Relaxed structures: amorphous SiO2/HfO2 with an oxide layer of 75% Sr and 25% U

Each slab has the added oxide between SiO2 below and HfO2 above. Learned potentials melted, quenched and relaxed it. DFT then relaxed only its middle, for up to 12 steps.

A slab (Hf24O108Si24Sr6U2), relaxed in r2SCAN:
164
Lattice="10.5 0 0 0 10.5 0 0 0 29" pbc="T T F"
O 6.88 1.986 5.022
O 9.453 3.037 5.011
O 0.9 5.006 5.115
O 8.8 5.603 5.236
O 7.811 8.13 5.257
O 8.746 0.333 5.395
O 3.539 5.602 5.413
O 6.226 5.941 5.515
Si 8.409 1.913 5.598
Si 9.922 4.499 5.631
O 1.839 7.519 5.626
O 4.389 0.881 5.674
O 4.967 3.49 5.721
Si 5.539 1.998 5.945
Si 2.026 5.938 5.879
Si 7.684 6.596 5.858
O 10.185 8.838 5.944
O 2.057 10.131 5.926
Si 4.941 5.082 6.031
Si 8.664 9.329 6.005
Si 1.22 8.806 6.368
Si 3.386 0.126 6.716
O 8.416 2.32 7.169
O 10.035 4.465 7.26
O 3.985 9.291 7.401
O 5.978 1.661 7.49
O 1.813 5.718 7.48
O 7.998 6.759 7.473
O 8.048 9.364 7.525
O 4.933 5.23 7.635
O 3.024 1.074 7.959
O 1.264 8.725 7.99
O 1.68 3.224 8.057
Si 0.859 4.606 8.174
O 5.887 7.891 8.184
Si 7.259 2.281 8.284
Si 7.469 8.053 8.325
Si 4.512 8.521 8.703
Si 2.825 2.378 8.848
O 6.734 3.706 8.911
O 10.1 0.024 9.023
Si 5.261 4.418 8.98
O 4.129 3.281 9.123
O 3.542 7.337 9.224
Si 0.578 9.257 9.341
O 7.737 1.305 9.469
O 0.513 5.038 9.675
O 7.761 8.029 9.89
O 4.878 9.462 10.005
Si 9.105 0.734 10.111
O 5.141 5.474 10.232
O 10.267 8.154 10.2
O 2.509 1.762 10.297
O 1.749 9.737 10.347
Si 3.915 6.508 10.565
O 9.893 1.977 10.737
Si 8.861 8.427 11.025
O 2.676 5.647 11.116
Si 2.224 0.492 11.225
Si 1.131 5.059 11.178
O 8.766 10.086 11.225
Si 4.72 9.271 11.633
O 1.212 3.55 11.712
O 4.183 7.66 11.725
O 3.514 10.382 12.006
Si 0.201 2.346 12.116
O 0.372 5.971 12.215
O 1.214 1.035 12.38
O 8.604 7.755 12.422
O 5.787 9.56 12.752
O 9.685 2.708 13.258
Sr 8.888 5.447 13.339
Sr 2.173 7.096 13.389
Sr 7.908 9.632 14.044
Sr 3.634 0.825 14.358
O 2.766 3.1 14.409
O 3.924 5.849 14.563
O 2.457 9.223 14.569
O 10.226 10.338 14.935
O 0.23 7.494 15.078
O 10.005 4.69 15.254
O 5.341 2.421 15.356
Sr 9.901 2.294 15.604
U 3.799 4.103 15.63
O 7.346 7.895 15.729
O 7.624 1.118 15.799
U 0.993 9.334 15.966
Sr 4.963 7.405 16.135
O 7.62 3.722 16.219
Si 6.701 2.324 16.262
O 1.917 0.689 16.429
Hf 0.166 5.997 16.378
O 1.954 5 16.578
O 5.113 4.953 16.837
O 2.296 7.824 16.799
O 3.206 2.884 17.285
O 9.759 9.059 17.488
O 8.881 6.043 17.59
Hf 7.947 8.043 17.565
O 6.281 2.597 17.901
Hf 7.204 4.638 17.956
O 6.527 9.365 18.016
O 0.628 2.709 18.15
O 6.449 6.537 18.202
Hf 2.251 1.206 18.4
O 0.784 6.136 18.422
Hf 2.066 4.284 18.545
O 1.516 9.685 18.515
Hf 2.236 7.686 18.776
O 4.127 0.629 18.857
O 3.275 5.839 19.141
O 4.097 8.214 19.147
O 9.074 0.798 19.418
O 8.707 4.224 19.415
Hf 5.05 2.462 19.581
O 3.1 2.9 19.648
O 8.947 7.889 19.622
Hf 10.177 9.629 19.569
Hf 5.473 9.709 19.591
Hf 5.124 6.39 19.745
Hf 9.954 2.514 19.788
Hf 9.805 6.062 19.753
O 5.918 4.432 19.864
O 1.005 1.014 20.185
O 0.758 4.387 20.23
O 6.219 0.981 20.288
O 0.917 7.888 20.279
O 6.25 7.94 20.355
O 4.967 2.668 21.87
O 10.216 2.663 21.862
O 4.967 6.168 21.869
O 10.215 6.166 21.862
O 4.968 9.67 21.869
O 10.217 9.668 21.866
O 2.247 2.669 22.057
O 7.496 2.67 22.063
O 2.247 6.167 22.062
O 7.496 6.171 22.069
O 2.248 9.667 22.061
O 7.498 9.672 22.064
Hf 1.133 0.917 22.343
Hf 1.134 4.416 22.344
Hf 1.135 7.917 22.345
Hf 6.382 0.921 22.353
Hf 6.385 4.42 22.354
Hf 6.385 7.921 22.352
Hf 3.718 2.667 23.453
Hf 8.972 2.667 23.451
Hf 3.721 6.167 23.454
Hf 8.974 6.168 23.453
Hf 3.72 9.667 23.453
Hf 8.972 9.67 23.452
O 5.018 0.917 23.829
O 10.27 0.918 23.822
O 5.019 4.419 23.828
O 10.27 4.416 23.819
O 5.018 7.917 23.825
O 10.27 7.913 23.821
O 2.575 0.92 23.869
O 7.827 0.921 23.877
O 2.575 4.417 23.874
O 7.829 4.418 23.88
O 2.576 7.918 23.875
O 7.828 7.924 23.879

A slab (Hf24O108Si24Sr6U2), relaxed in r2SCAN:
164
Lattice="10.5 0 0 0 10.5 0 0 0 30" pbc="T T F"
O 8.882 0.385 5.23
O 0.942 1.291 5.324
O 6.196 0.616 5.543
O 3.593 0.827 5.457
O 0.524 9.231 5.453
O 0.556 6.672 5.685
Si 10.387 0.167 5.81
O 7.774 2.646 6.023
O 2.601 3.229 5.966
Si 7.65 1.052 6.076
Si 2.325 1.642 6.066
O 9.667 4.363 6.181
O 2.803 8.039 6.189
Si 1.197 8.036 6.306
Si 4.857 0.524 6.441
O 7.023 5.058 6.446
O 5.389 7.23 6.372
Si 8.195 3.984 6.802
O 4.294 5.002 6.777
Si 0.125 5.529 6.751
Si 5.708 5.776 7.034
Si 4.173 8.086 7.05
O 4.696 9.592 7.142
Si 2.924 4.26 7.181
O 10.269 0.291 7.421
O 1.544 5.079 7.411
O 7.701 0.554 7.628
O 2.305 1.253 7.669
O 4.858 1.587 7.699
O 9.619 6.216 7.845
O 0.794 8.129 7.903
O 8.791 8.791 8.325
Si 8.999 10.402 8.331
O 8.339 3.732 8.399
O 3.883 7.493 8.544
Si 3.509 1.893 8.576
O 3.242 3.494 8.586
O 5.988 5.991 8.622
Si 9.894 7.629 8.581
Si 4.906 6.763 9.62
O 9.167 0.458 9.816
O 3.531 1.3 10.039
Si 8.302 3.898 10.037
O 10.364 7.403 10.078
O 8.623 5.456 10.372
O 1.022 1.412 10.499
O 9.586 3.009 10.529
O 4.011 5.726 10.548
O 5.682 7.771 10.633
Sr 1.756 3.926 10.714
Si 9.923 1.426 10.888
O 6.988 3.512 10.889
Si 9.638 6.426 11.136
Si 2.453 1.096 11.303
O 0.312 5.561 11.805
O 8.957 7.55 12.036
O 2.541 10.22 12.054
Si 4.084 5.667 12.238
O 2.703 2.354 12.268
Si 5.514 8.123 12.255
O 9.642 0.963 12.363
Si 6.561 3.596 12.527
O 5.28 4.655 12.592
O 2.616 5.17 12.743
O 4.227 7.206 12.68
O 5.562 9.586 12.799
Sr 0.492 9.383 12.981
O 6.193 2.174 13.127
O 6.656 7.322 13.174
O 7.86 4.178 13.348
Si 1.122 5.741 13.29
Si 8.205 7.648 13.463
Sr 4.244 0.859 13.734
O 1.082 7.224 13.753
O 0.401 4.572 14.147
O 8.565 9.043 14.113
Sr 8.062 0.981 14.234
O 8.863 6.474 14.376
U 8.844 4.611 15.25
O 3.833 9.335 15.241
O 0.591 10.236 15.28
O 9.492 2.841 15.548
O 4.659 6.775 15.541
U 5.603 8.306 15.585
Sr 1.444 2.994 15.701
O 6.622 10.059 16.017
O 3.037 1.228 16.133
O 7.174 3.851 16.097
O 7.219 7.067 16.226
Sr 9.566 8.23 16.235
O 2.558 5.177 16.302
Hf 2.156 9.791 16.267
O 1.507 7.859 16.516
O 10.444 5.721 16.562
Si 1.457 6.27 16.824
O 4.771 3.083 17.832
O 5.54 8.366 17.758
Hf 3.488 1.491 18.127
O 7.665 1.619 18.116
Hf 6.742 3.534 18.129
Hf 3.555 4.794 18.148
O 8.076 5.135 18.141
O 2.146 3.194 18.222
Hf 6.841 6.857 18.242
O 8.1 8.612 18.192
Hf 6.746 10.248 18.159
O 2.035 10.416 18.193
O 5.471 5.397 18.367
O 1.979 6.258 18.389
O 5.008 0.394 18.551
O 9.925 3.3 19.285
O 9.924 10.338 19.254
O 9.961 6.886 19.36
Hf 8.991 1.571 19.892
Hf 9.111 5.082 19.944
Hf 9.026 8.623 20.02
O 2.946 1.538 20.125
O 7.411 3.375 20.132
O 3.142 4.829 20.097
Hf 1.417 3.264 20.183
Hf 1.419 6.925 20.247
O 7.484 6.869 20.224
O 2.827 8.509 20.173
Hf 1.446 10.278 20.154
O 7.456 10.283 20.191
O 0.448 1.54 20.714
O 0.55 5.052 20.709
O 0.417 8.629 20.83
O 4.923 6.782 21.437
O 4.942 3.262 21.466
O 4.919 10.281 21.472
O 8.369 1.577 21.861
O 8.384 5.042 21.877
Hf 3.92 8.538 21.94
O 8.336 8.569 21.938
Hf 3.957 1.522 22.008
O 2.447 3.272 22.028
Hf 3.984 5.02 22.005
O 2.457 6.716 22.024
O 2.444 10.319 22.025
Hf 6.857 3.288 22.279
Hf 6.857 6.792 22.279
Hf 6.857 10.289 22.282
O 5.967 1.539 22.904
O 10.443 3.279 22.936
O 5.969 5.039 22.897
O 10.442 6.785 22.938
O 5.967 8.539 22.906
O 10.441 10.283 22.947
Hf 9.381 5.037 23.639
Hf 9.379 8.537 23.648
Hf 9.379 1.537 23.652
O 3.02 1.535 23.825
O 3.022 5.039 23.824
O 3.024 8.537 23.835
Hf 1.693 3.284 23.872
Hf 1.694 6.786 23.874
Hf 1.694 10.283 23.877
O 8.165 3.287 23.998
O 8.163 6.781 23.994
O 8.163 10.283 24.005
O 0.654 1.537 24.721
O 0.654 5.032 24.712
O 0.653 8.531 24.719

A slab (Hf24O108Si24Sr6U2), relaxed in r2SCAN:
164
Lattice="10.5 0 0 0 10.5 0 0 0 30" pbc="T T F"
O 8.595 2.858 5.457
O 0.786 3.398 5.633
O 10.207 0.818 5.722
O 5.875 2.416 5.779
O 2.65 5.409 5.796
O 3.262 2.797 5.932
O 3.583 8.041 6.005
O 1.741 9.798 5.998
Si 10.053 2.413 6.06
O 4.184 0.282 6.218
Si 2.167 3.931 6.337
Si 7.246 3.088 6.359
O 9.866 8.601 6.416
Si 4.482 1.883 6.463
Si 0.245 10.005 6.532
O 7.181 4.684 6.641
O 5.073 6.066 6.57
Si 3.532 6.531 6.609
O 7.477 7.368 6.607
Si 3.209 9.513 6.593
Si 6.567 6.095 7.144
Si 8.673 8.107 7.44
O 10.048 2.59 7.67
O 7.49 2.323 7.768
O 2.063 4.099 7.971
O 4.572 2.184 8.052
O 2.935 6.519 8.13
O 0.291 10.341 8.122
O 3.147 9.309 8.195
O 8.343 9.506 8.234
Si 8.811 2.454 8.69
O 8.938 7.068 8.709
O 6.499 6.269 8.765
Si 2.335 5.307 9.042
Si 9.527 10.202 9.132
O 8.915 1.129 9.586
Si 4.782 1.785 9.615
O 9.161 3.724 9.636
O 0.786 5.54 9.619
Si 7.671 6.821 9.713
Si 3.643 9.422 9.707
O 4.697 0.174 9.752
O 4.501 8.137 10.171
Si 0.02 4.285 10.327
O 6.054 2.454 10.395
O 3.108 4.762 10.359
O 3.502 2.186 10.523
O 10.099 9.554 10.493
O 1.097 3.111 10.596
O 7.164 8.113 10.553
O 8.049 5.686 10.73
O 2.376 9.606 10.712
Si 2.629 3.38 11.173
Si 5.666 8.238 11.328
Si 0.917 9.619 11.558
Si 6.181 3.07 11.949
O 10.082 4.639 11.892
O 5.221 4.369 12.022
Si 8.48 5.014 12.107
O 5.644 6.894 12.22
O 5.62 9.533 12.19
O 7.726 3.581 12.264
O 0.987 0.46 12.435
O 0.625 8.3 12.406
Sr 3.761 0.498 12.64
O 2.562 3.162 12.753
Sr 8.617 8.611 12.81
O 5.745 2.001 13.045
Si 5.022 5.655 13.046
O 8.425 6.124 13.226
Sr 0.279 2.527 13.484
O 3.526 5.819 13.549
Sr 1.313 6.527 13.826
O 7.789 10.492 13.977
O 5.933 5.33 14.36
O 4.67 0.069 14.784
U 6.528 0.928 14.997
Sr 3.663 3.849 15.217
Hf 7.655 5.972 15.215
O 8.678 7.763 15.209
O 1.2 4.447 15.256
O 8.872 4.509 15.518
O 1.008 8.234 15.63
O 8.295 1.882 15.834
O 5.533 2.218 16.017
O 9.895 10.42 16.526
Hf 10.429 4.466 16.72
U 9.998 8.337 16.779
O 6.596 10.123 16.929
Sr 4.049 0.442 17.024
Si 9.281 1.346 16.975
O 6.919 6.302 16.975
O 10.458 2.446 17.141
O 2.765 2.502 17.133
O 10.207 6.403 17.256
O 8.457 1.259 18.438
O 8.548 8.325 18.353
Hf 1.73 2.503 18.75
O 0.749 4.332 18.718
O 8.445 4.419 18.67
O 0.679 8.718 18.722
Hf 6.99 9.763 18.807
O 5.827 1.184 18.887
O 5.84 4.481 18.863
Hf 7.055 6.186 18.884
O 5.899 8.028 18.909
O 0.591 0.734 18.969
Hf 7.135 2.875 19.171
O 2.871 0.612 19.272
Si 1.629 9.894 19.522
O 3.481 6.197 19.894
O 2.883 8.885 19.922
O 3.348 2.982 20.012
Hf 9.923 4.634 20.236
O 8.608 6.433 20.189
Hf 9.824 8.035 20.265
Hf 9.648 1.079 20.39
Hf 4.524 1.192 20.392
Hf 4.471 4.628 20.366
Hf 4.473 7.872 20.357
O 8.561 9.842 20.367
O 8.484 2.748 20.601
O 5.576 9.872 20.719
O 0.535 2.764 20.778
O 5.817 2.802 20.846
O 5.884 6.243 20.835
O 0.482 6.351 20.825
O 0.67 9.836 20.904
O 4.632 1.059 22.467
O 9.882 1.065 22.461
O 4.628 4.562 22.465
O 9.877 4.564 22.462
O 4.631 8.062 22.468
O 9.88 8.056 22.465
O 1.908 1.058 22.663
O 7.16 1.059 22.654
O 1.906 4.559 22.668
O 7.155 4.559 22.655
O 1.908 8.053 22.666
O 7.157 8.059 22.656
Hf 0.793 2.808 22.949
Hf 6.042 2.808 22.946
Hf 6.041 6.309 22.945
Hf 0.795 9.806 22.948
Hf 6.041 9.809 22.949
Hf 0.791 6.306 22.955
Hf 8.629 1.059 24.044
Hf 8.626 4.558 24.046
Hf 8.626 8.057 24.047
Hf 3.379 1.056 24.053
Hf 3.38 4.556 24.054
Hf 3.379 8.055 24.055
O 4.672 2.808 24.419
O 9.92 2.811 24.417
O 4.675 6.309 24.422
O 9.921 6.308 24.426
O 4.673 9.811 24.424
O 9.921 9.811 24.415
O 2.23 2.807 24.479
O 7.479 2.809 24.472
O 2.232 6.306 24.485
O 7.479 6.309 24.471
O 2.23 9.805 24.478
O 7.48 9.809 24.473

A slab (Hf24O108Si24Sr6U2), relaxed in r2SCAN:
164
Lattice="10.5 0 0 0 10.5 0 0 0 29" pbc="T T F"
O 8.186 3.61 5.043
O 2.804 2.815 5.061
O 5.684 2.677 5.209
O 4.209 0.537 5.272
O 9.304 6.249 5.299
O 7.726 0.898 5.426
O 0.268 4.088 5.382
O 0.856 7.983 5.484
Si 4.201 2.12 5.634
Si 7.235 2.443 5.717
Si 9.264 4.665 5.716
O 8.827 8.846 5.725
O 6.186 9.282 5.705
O 3.549 8.567 5.792
Si 1.425 3.113 5.953
Si 9.853 7.605 6.035
Si 4.667 9.713 6.093
Si 7.643 9.903 6.118
O 0.707 1.694 6.347
Si 2.077 8.446 6.467
O 1.689 9.894 7.072
O 4.124 2.274 7.24
O 7.365 2.613 7.339
O 1.978 3.761 7.338
O 8.797 4.752 7.27
Si 0.971 0.713 7.629
O 2.145 7.383 7.7
O 10.065 7.369 7.661
O 4.688 10.034 7.681
O 7.71 10.076 7.729
Si 2.926 2.761 8.207
Si 7.881 3.848 8.257
O 10.11 0.345 8.392
O 1.993 1.491 8.637
O 6.72 4.973 8.715
Si 0.854 7.152 8.665
O 5.319 7.527 8.945
Si 8.704 10.315 8.967
Si 4.814 9.138 9.103
O 0.806 5.772 9.391
O 8.764 3.386 9.533
O 3.506 3.508 9.483
Si 6.066 6.188 9.623
O 0.973 8.382 9.717
O 8.753 8.889 9.707
O 3.365 9.358 9.844
O 8.222 0.882 10.077
O 5.821 9.806 10.196
O 5.039 5.374 10.605
O 7.271 6.806 10.558
Si 2.256 8.546 10.675
Si 8.527 2.302 10.781
Si 4.022 4.129 10.86
Si 8.21 8.076 10.961
Sr 0.032 4.679 11.134
O 3.039 7.215 11.162
O 7.168 2.866 11.44
O 2.719 4.701 11.686
O 9.516 7.434 11.697
O 9.749 2.437 11.784
O 4.623 2.949 11.759
Si 5.975 9.763 11.843
O 1.407 8.998 12.042
O 7.462 9.029 12.039
Si 5.992 2.409 12.449
Si 2.692 6.194 12.364
O 5.955 0.779 12.465
Si 0.312 7.891 12.577
O 1.082 6.437 12.675
O 4.962 8.902 12.695
O 3.507 6.286 13.709
O 6.153 3.073 13.881
O 10.245 8.346 13.998
Sr 6.263 7.178 14.199
Sr 10.152 2.137 14.313
O 2.296 1.514 14.546
Sr 3.905 10.079 14.562
O 8.817 4.004 15.174
O 7.894 1.355 15.308
O 2.044 8.686 15.296
Si 0.532 8.154 15.432
Hf 7.154 3.255 15.624
O 4.519 7.912 15.565
Hf 3.011 6.724 15.69
O 7.187 8.84 15.669
O 1.135 3.538 15.764
O 0.878 6.607 15.827
U 2.825 2.709 16.02
O 3.598 4.727 15.985
O 6.26 5.144 15.981
O 4.601 1.742 16.164
Hf 8.216 10.255 16.409
O 10.013 8.82 16.477
O 10.233 1.021 16.572
Sr 10.064 5.001 17.188
Hf 5.111 4.899 17.542
Sr 5.524 8.402 17.626
O 2.171 1.492 17.746
O 6.707 0.187 17.758
O 6.48 3.231 17.831
O 3.606 6.563 17.773
O 9.039 2.868 18.053
O 8.7 6.947 18.094
O 3.935 3.292 18.181
O 4.125 10.254 18.245
Hf 5.135 1.479 18.305
U 0.118 1.464 18.411
O 9.039 10.134 18.382
Hf 10.146 8.306 18.534
O 0.978 3.62 18.702
O 1.111 9.711 18.734
O 6.045 5.967 18.918
O 0.947 6.832 18.972
Hf 7.809 3.097 19.605
Hf 2.752 6.715 19.618
Hf 2.544 3.139 19.724
Hf 2.723 10.299 19.658
Hf 7.639 6.775 19.754
O 6.599 8.578 19.766
Hf 7.571 10.279 19.762
O 6.439 1.531 19.903
O 1.222 1.436 20.125
O 3.826 1.521 20.14
O 8.998 1.51 20.204
O 3.449 4.935 20.21
O 8.567 4.915 20.151
O 3.502 8.468 20.189
O 9.112 8.428 20.269
O 2.517 3.213 21.861
O 7.767 3.221 21.864
O 2.522 6.719 21.86
O 7.77 6.718 21.866
O 2.52 10.225 21.864
O 7.771 10.218 21.865
O 5.045 3.216 22.058
O 10.295 3.219 22.06
O 5.048 6.719 22.061
O 10.298 6.717 22.054
O 5.05 10.219 22.055
O 10.297 10.218 22.062
Hf 3.931 1.467 22.348
Hf 9.183 1.468 22.348
Hf 3.934 4.967 22.344
Hf 9.181 4.968 22.349
Hf 3.935 8.469 22.346
Hf 9.184 8.467 22.349
Hf 1.269 3.217 23.448
Hf 6.516 3.217 23.448
Hf 1.27 6.716 23.443
Hf 1.269 10.218 23.45
Hf 6.519 10.218 23.448
Hf 6.52 6.717 23.451
O 2.562 1.469 23.824
O 7.811 1.47 23.819
O 2.564 4.967 23.814
O 7.813 4.969 23.824
O 2.563 8.47 23.816
O 7.814 8.468 23.822
O 0.12 1.468 23.876
O 5.369 1.467 23.875
O 0.122 4.97 23.874
O 5.371 4.967 23.873
O 0.122 8.465 23.875
O 5.372 8.471 23.876

A slab (Hf24O108Si24Sr6U2), relaxed in r2SCAN:
164
Lattice="10.5 0 0 0 10.5 0 0 0 29" pbc="T T F"
O 7.322 1.73 5.098
O 6.641 9.567 5.178
O 9.236 10.458 5.207
O 0.609 8.67 5.323
O 7.77 4.581 5.416
O 7.495 7.1 5.364
O 1.306 0.767 5.566
O 10.034 6.24 5.629
Si 7.697 0.242 5.65
O 2.22 6.694 5.823
O 4.83 7.526 5.765
Si 6.352 8.117 5.91
Si 0.179 10.134 5.861
O 3.028 2.708 6.037
Si 7.357 3.101 6.004
Si 8.454 5.959 6.006
O 4.219 4.967 6.126
Si 0.727 7.261 6.123
Si 3.73 6.478 6.39
O 5.844 3.1 6.622
Si 1.938 1.7 6.738
Si 4.263 3.494 6.793
O 8.655 2.882 6.933
O 7.672 0.173 7.284
O 0.671 2.4 7.539
O 6.643 8.289 7.492
O 0.143 10.117 7.491
O 8.443 6.073 7.639
O 0.541 7.594 7.724
O 2.887 0.908 7.825
O 3.634 6.554 7.988
Si 9.725 2.888 8.12
Si 7.491 9.409 8.293
O 3.903 3.24 8.385
Si 0.024 8.908 8.572
O 10.012 4.357 8.755
O 8.929 8.843 8.912
Si 8.579 5.212 9.02
Si 3.648 1.805 9.231
O 9.146 1.778 9.181
O 7.3 4.182 9.238
Si 3.256 6.721 9.52
O 6.614 9.812 9.572
O 3.564 8.3 9.804
O 1.006 9.325 9.836
O 5.386 2.129 9.881
O 1.831 6.338 10.038
O 3.466 0.336 10.084
Si 6.448 3.249 10.322
O 4.423 5.862 10.285
Si 2.646 9.493 10.321
O 2.718 2.619 10.43
O 8.765 6.02 10.439
Si 8.872 1.554 10.734
Si 7.042 9.619 11.098
O 7.67 2.526 11.224
O 8.412 0.06 11.263
O 10.293 1.82 11.45
O 5.951 4.244 11.547
O 7.486 8.122 11.462
Sr 0.712 5.348 11.691
Si 4.708 5.29 11.732
Si 8.415 6.847 11.864
Si 3.084 2.712 11.975
O 2.438 9.291 11.957
O 5.785 10.05 11.988
O 3.541 4.275 12.344
Sr 0.034 9.612 12.427
O 4.164 1.648 12.495
O 9.823 7.309 12.491
O 4.878 6.532 12.779
Si 0.149 2.376 12.979
O 1.775 2.639 12.952
O 7.661 5.927 12.977
Si 5.102 0.487 13.109
O 9.915 3.763 13.237
O 2.132 6.601 13.401
Sr 7.559 3.314 13.741
U 3.211 8.161 13.678
O 10.237 1.153 13.896
O 6.259 1.18 13.985
O 4.293 10.043 14.18
O 6.773 8.326 14.448
O 1.561 8.925 14.548
U 6.348 6.604 14.658
O 5.819 4.83 14.809
Sr 3.275 4.469 15.016
O 4.129 7.225 15.201
O 4.125 2.35 15.548
Sr 10.419 7.199 15.503
Sr 0.62 0.346 15.874
Hf 5.48 1.206 15.917
O 9.241 9.375 16.116
O 7.886 6.23 16.155
O 7.156 2.254 16.346
O 1.689 5.688 16.326
O 4.066 4.672 17.636
O 4.672 0.353 17.661
Hf 2.756 6.214 17.829
O 1.718 8.087 17.832
O 1.87 0.521 17.862
O 9.708 0.93 17.852
O 9.659 7.562 17.927
O 4.229 7.778 17.93
Hf 8.605 9.471 17.926
O 9.125 4.229 17.966
Hf 8.18 2.327 18.084
Hf 8.205 6.139 18.144
O 7.157 8.075 18.442
Hf 3.037 9.538 18.39
O 7.272 0.436 18.61
O 6.472 2.815 19.033
O 6.475 5.702 19.078
O 1.327 2.728 19.341
Hf 5 4.232 19.312
O 1.357 5.858 19.257
Hf 0.573 0.886 19.414
Hf 5.492 0.952 19.423
Hf 5.482 7.548 19.424
Hf 0.085 4.207 19.49
Hf 0.448 7.8 19.477
O 9.621 9.48 19.758
O 4.162 2.443 19.92
O 9.33 2.489 19.942
O 4.086 6.04 19.937
O 9.372 6.041 19.95
O 1.708 9.528 19.924
O 4.53 9.531 19.897
O 0.119 0.758 21.569
O 5.368 0.759 21.558
O 0.118 4.257 21.565
O 5.366 4.261 21.559
O 0.12 7.762 21.564
O 5.368 7.758 21.557
O 2.841 0.762 21.751
O 8.094 0.759 21.759
O 2.837 4.259 21.75
O 8.092 4.261 21.758
O 2.842 7.76 21.758
O 8.09 7.763 21.753
Hf 3.957 2.511 22.038
Hf 3.954 6.009 22.04
Hf 9.205 6.013 22.044
Hf 3.957 9.511 22.038
Hf 9.209 9.51 22.049
Hf 9.209 2.51 22.05
Hf 1.375 0.759 23.15
Hf 6.621 0.758 23.145
Hf 1.371 4.258 23.148
Hf 6.618 4.259 23.145
Hf 1.371 7.759 23.149
Hf 6.618 7.759 23.143
O 0.076 2.511 23.526
O 5.325 2.512 23.512
O 0.073 6.014 23.517
O 5.321 6.01 23.515
O 0.079 9.509 23.524
O 5.325 9.511 23.512
O 2.521 2.51 23.567
O 7.766 2.51 23.571
O 2.515 6.006 23.569
O 7.763 6.012 23.568
O 2.521 9.513 23.568
O 7.767 9.508 23.571

A slab (Hf24O108Si24Sr6U2), relaxed in r2SCAN:
164
Lattice="10.5 0 0 0 10.5 0 0 0 30" pbc="T T F"
O 2.17 0.05 5.538
O 9.89 1.242 5.497
O 4.675 0.869 5.563
O 7.197 1.579 5.74
O 4.207 8.718 5.899
O 5.341 3.475 6.018
Si 0.76 0.581 6.191
Si 3.661 10.243 6.168
Si 5.706 1.906 6.283
O 4.379 6.017 6.277
O 2.787 3.875 6.38
Si 8.631 1.666 6.49
Si 4.265 4.461 6.732
Si 4.683 7.5 6.89
O 0.191 9.733 6.897
O 0.354 4.46 7.048
O 1.183 1.843 7.116
O 8.65 3.185 7.08
O 6.298 7.531 7.152
Si 1.56 3.396 7.327
O 8.454 5.859 7.454
O 8.646 0.603 7.733
Si 9.352 4.511 7.683
O 3.704 10.429 7.793
O 5.608 1.663 7.9
Si 7.62 7.162 8.039
O 8.622 8.437 8.036
Si 9.533 9.768 8.04
O 3.813 7.754 8.246
O 4.452 4.374 8.356
Si 4.726 0.668 8.823
O 2.054 3.38 8.872
O 9.582 4.357 9.279
Si 3.231 4.32 9.44
O 2.609 5.796 9.399
O 7.144 6.892 9.558
O 10.051 9.971 9.556
Si 3.394 7.167 9.663
O 5.742 10.248 9.665
O 3.695 1.314 9.904
O 2.249 8.092 10.317
O 4.705 6.863 10.579
Si 10.222 4.71 10.721
O 0.276 6.228 10.678
Si 6.277 7.142 10.9
O 3.52 3.989 10.999
O 1.495 0.138 11.07
Si 10.475 10.064 11.118
Si 2.996 0.695 11.26
O 0.867 3.68 11.264
Si 1.136 7.431 11.325
Si 5.747 10.07 11.287
O 6.393 8.62 11.516
O 0.074 8.567 11.734
O 9.044 4.626 11.814
O 4.19 10.195 11.804
Si 2.304 3.441 12.015
O 6.878 6.188 12.037
O 9.372 0.32 12.052
O 6.719 0.591 12.064
O 2.744 1.908 12.274
O 1.993 6.873 12.56
Si 8.069 5.407 12.844
Si 8.047 0.412 13.041
O 2.37 4.132 13.425
O 7.098 4.245 13.448
Sr 4.665 4.886 13.661
O 4.489 7.308 13.711
Si 2.904 7.488 13.803
O 8.133 1.831 13.881
O 8.923 6.172 13.949
O 2.489 9.025 14.052
O 7.79 9.784 14.147
Si 7.153 3.006 14.502
O 5.569 2.623 14.588
Sr 0.537 4.881 14.713
O 2.364 6.466 14.971
Sr 5.368 9.318 15.132
O 0.174 9.967 15.194
Sr 8.93 8.096 15.492
O 3.304 0.754 15.847
O 7.824 3.464 15.867
U 1.852 9.608 16.044
Hf 4.53 2.223 16.325
O 4.33 4.499 16.252
O 3.393 8.326 16.508
Sr 8.627 1.223 16.576
O 6.019 1.018 16.705
O 6.724 7.886 16.702
Hf 3.149 6.073 16.797
O 1.516 4.833 16.882
O 0.704 8.075 16.864
O 0.714 1.137 16.989
Sr 6.458 4.559 17.799
O 4.797 2.618 18.382
O 4.808 6.506 18.379
O 7.571 2.461 18.468
Hf 6.107 8.23 18.525
O 2.139 9.816 18.492
O 7.434 9.962 18.49
O 2.224 2.835 18.615
O 2.244 6.459 18.617
O 4.864 9.832 18.636
O 10.146 2.957 18.664
O 10.148 6.311 18.681
O 10.089 9.838 18.706
Hf 0.981 4.614 18.846
Hf 6.186 1.05 18.923
U 0.969 1.158 18.893
Hf 0.868 8.068 18.965
O 7.641 7.831 19.825
O 7.716 4.702 19.875
Hf 8.68 2.881 20.118
Hf 3.666 2.95 20.139
Hf 8.676 9.794 20.134
Hf 8.874 6.247 20.236
Hf 3.69 6.349 20.157
Hf 3.55 9.763 20.17
O 2.404 4.643 20.297
O 2.369 1.058 20.404
O 2.366 8.118 20.4
O 7.605 1.035 20.503
O 4.887 1.138 20.591
O 10.131 1.116 20.586
O 4.873 4.586 20.59
O 4.924 8.088 20.589
O 10.105 8.107 20.632
O 10.177 4.574 20.654
O 3.756 2.838 22.28
O 9.007 2.832 22.276
O 3.749 6.347 22.284
O 9.001 6.342 22.276
O 3.747 9.845 22.281
O 8.997 9.843 22.274
O 1.034 2.84 22.468
O 6.284 2.84 22.468
O 1.027 6.342 22.475
O 6.276 6.343 22.477
O 1.025 9.843 22.475
O 6.275 9.841 22.476
Hf 5.162 1.092 22.763
Hf 10.412 1.092 22.76
Hf 5.167 4.589 22.764
Hf 10.418 4.588 22.759
Hf 5.16 8.093 22.769
Hf 10.412 8.093 22.761
Hf 2.5 2.84 23.862
Hf 7.751 2.837 23.859
Hf 2.498 6.342 23.866
Hf 7.75 6.34 23.861
Hf 2.496 9.843 23.865
Hf 7.748 9.84 23.861
O 3.791 1.092 24.237
O 9.041 1.087 24.234
O 3.794 4.591 24.233
O 9.045 4.586 24.227
O 3.789 8.097 24.241
O 9.041 8.092 24.231
O 1.348 1.095 24.29
O 6.601 1.093 24.289
O 1.354 4.589 24.288
O 6.606 4.588 24.289
O 1.348 8.092 24.288
O 6.601 8.091 24.291
